Relaxed crystal structures

Y3Ag3Ga8 (Immm), relaxed in r2SCAN:
{"group": "Immm", "cell": {"a": 4.285, "b": 9.509, "c": 12.9}, "sites": [["Y", "2a", 0, 0, 0], ["Y", "4i", 0, 0, 0.3007], ["Ag", "2d", 0.5, 0, 0.5], ["Ag", "4h", 0, 0.1973, 0.5], ["Ga", "8l", 0, 0.2803, 0.1428], ["Ga", "8l", 0, 0.369, 0.3406]]}

Y3Au3Ga8 (Immm), relaxed in r2SCAN:
{"group": "Immm", "cell": {"a": 4.302, "b": 9.599, "c": 12.664}, "sites": [["Y", "2a", 0, 0, 0], ["Y", "4i", 0, 0, 0.3071], ["Au", "2d", 0.5, 0, 0.5], ["Au", "4h", 0, 0.2091, 0.5], ["Ga", "8l", 0, 0.2797, 0.1405], ["Ga", "8l", 0, 0.3712, 0.3371]]}

Y3Co6Sn5 (Immm), relaxed in r2SCAN:
{"group": "Immm", "cell": {"a": 4.213, "b": 10.066, "c": 12.561}, "sites": [["Y", "2a", 0, 0, 0], ["Y", "4i", 0, 0, 0.3043], ["Sn", "2d", 0.5, 0, 0.5], ["Co", "4h", 0, 0.2553, 0.5], ["Sn", "8l", 0, 0.2648, 0.1466], ["Co", "8l", 0, 0.3891, 0.3437]]}

Y3Co6Sn5 (Immm), relaxed in PBE:
{"group": "Immm", "cell": {"a": 4.296, "b": 9.73, "c": 12.391}, "sites": [["Y", "2a", 0, 0, 0], ["Y", "4i", 0, 0, 0.3171], ["Sn", "2d", 0.5, 0, 0.5], ["Co", "4h", 0, 0.2003, 0.5], ["Co", "8l", 0, 0.274, 0.1069], ["Sn", "8l", 0, 0.3417, 0.3221]]}

Y3Pt6Al5 (Immm), relaxed in r2SCAN:
{"group": "Immm", "cell": {"a": 4.468, "b": 8.699, "c": 12.994}, "sites": [["Y", "2a", 0, 0, 0], ["Y", "4i", 0, 0, 0.3048], ["Al", "2d", 0.5, 0, 0.5], ["Pt", "4h", 0, 0.1901, 0.5], ["Pt", "8l", 0, 0.2809, 0.1321], ["Al", "8l", 0, 0.3443, 0.3292]]}

Y3Pt4Al7 (Immm), relaxed in r2SCAN:
{"group": "Immm", "cell": {"a": 4.271, "b": 9.429, "c": 12.78}, "sites": [["Y", "2a", 0, 0, 0], ["Y", "4i", 0, 0, 0.3075], ["Al", "2d", 0.5, 0, 0.5], ["Al", "4h", 0, 0.2044, 0.5], ["Pt", "8l", 0, 0.2738, 0.1173], ["Al", "8l", 0, 0.3403, 0.3134]]}

Y3Pt4Al7 (Immm), relaxed in PBE:
{"group": "Immm", "cell": {"a": 4.302, "b": 9.418, "c": 12.854}, "sites": [["Y", "2a", 0, 0, 0], ["Y", "4i", 0, 0, 0.3081], ["Al", "2d", 0.5, 0, 0.5], ["Al", "4h", 0, 0.2063, 0.5], ["Pt", "8l", 0, 0.2738, 0.1181], ["Al", "8l", 0, 0.344, 0.3143]]}

Y3Pd4Ga7 (Immm), relaxed in r2SCAN:
{"group": "Immm", "cell": {"a": 4.361, "b": 9.265, "c": 12.465}, "sites": [["Y", "2a", 0, 0, 0], ["Y", "4i", 0, 0, 0.3069], ["Ga", "2d", 0.5, 0, 0.5], ["Ga", "4h", 0, 0.2132, 0.5], ["Pd", "8l", 0, 0.2746, 0.122], ["Ga", "8l", 0, 0.3593, 0.3235]]}

Y3Pt5Al6 (Immm), relaxed in r2SCAN:
{"group": "Immm", "cell": {"a": 4.172, "b": 9.601, "c": 12.877}, "sites": [["Y", "2a", 0, 0, 0], ["Y", "4i", 0, 0, 0.3121], ["Pt", "2d", 0.5, 0, 0.5], ["Al", "4h", 0, 0.1937, 0.5], ["Pt", "8l", 0, 0.2636, 0.1182], ["Al", "8l", 0, 0.3398, 0.3104]]}

Y3Pt5Al6 (Immm), relaxed in r2SCAN:
{"group": "Immm", "cell": {"a": 4.262, "b": 9.602, "c": 12.121}, "sites": [["Y", "2a", 0, 0, 0], ["Y", "4i", 0, 0, 0.2814], ["Pt", "2d", 0.5, 0, 0.5], ["Al", "4h", 0, 0.1613, 0.5], ["Al", "8l", 0, 0.2875, 0.1512], ["Pt", "8l", 0, 0.3534, 0.3584]]}

Y3Pt4Al7 (Immm), relaxed in r2SCAN:
{"group": "Immm", "cell": {"a": 4.25, "b": 9.927, "c": 12.24}, "sites": [["Y", "2a", 0, 0, 0], ["Y", "4i", 0, 0, 0.2993], ["Al", "2d", 0.5, 0, 0.5], ["Al", "4h", 0, 0.1943, 0.5], ["Al", "8l", 0, 0.2717, 0.1604], ["Pt", "8l", 0, 0.3618, 0.3529]]}

Y3Pt6Al5 (Immm), relaxed in r2SCAN:
{"group": "Immm", "cell": {"a": 4.066, "b": 10.291, "c": 12.031}, "sites": [["Y", "2a", 0, 0, 0], ["Y", "4i", 0, 0, 0.2858], ["Al", "2d", 0.5, 0, 0.5], ["Pt", "4h", 0, 0.1479, 0.5], ["Al", "8l", 0, 0.2811, 0.1447], ["Pt", "8l", 0, 0.3625, 0.3528]]}

Y3Pt5Al4Si2 (Immm), relaxed in r2SCAN:
{"group": "Immm", "cell": {"a": 4.24, "b": 9.648, "c": 11.871}, "sites": [["Y", "2a", 0, 0, 0], ["Y", "4i", 0, 0, 0.2876], ["Pt", "2d", 0.5, 0, 0.5], ["Si", "4h", 0, 0.1688, 0.5], ["Al", "8l", 0, 0.2842, 0.1551], ["Pt", "8l", 0, 0.3536, 0.3627]]}

Y3Zn11 (Immm), relaxed in r2SCAN:
{"group": "Immm", "cell": {"a": 4.329, "b": 8.806, "c": 12.793}, "sites": [["Y", "2a", 0, 0, 0], ["Y", "4i", 0, 0, 0.2937], ["Zn", "2d", 0.5, 0, 0.5], ["Zn", "4h", 0, 0.183, 0.5], ["Zn", "8l", 0, 0.2815, 0.1389], ["Zn", "8l", 0, 0.3598, 0.3427]]}

Y3Pt5Al6 (C2/m), relaxed in r2SCAN:
{"group": "I2/m", "cell": {"a": 9.268, "b": 4.244, "c": 12.828, "beta": 85.85}, "sites": [["Y", "2a", 0, 0, 0], ["Y", "4i", -0.0031, 0, 0.2996], ["Pt", "2d", 0.5, 0, 0], ["Al", "4i", 0.1837, 0, 0.4967], ["Al", "4i", 0.2792, 0, 0.1465], ["Pt", "4i", 0.3716, 0, 0.3415], ["Pt", "4i", 0.2699, 0, 0.8788], ["Al", "4i", 0.3452, 0, 0.6781]]}

Y3Pt5Al6 (P-3m1), relaxed in r2SCAN:
{"group": "P-3m1", "cell": {"a": 4.292, "c": 16.869}, "sites": [["Y", "1a", 0, 0, 0], ["Y", "2c", 0, 0, 0.2275], ["Pt", "2d", "1/3", "2/3", 0.1068], ["Al", "2d", "2/3", "1/3", 0.1217], ["Pt", "2d", "2/3", "1/3", 0.3129], ["Al", "2d", "1/3", "2/3", 0.3634], ["Al", "2d", "2/3", "1/3", 0.4587], ["Pt", "1b", 0, 0, 0.5]]}
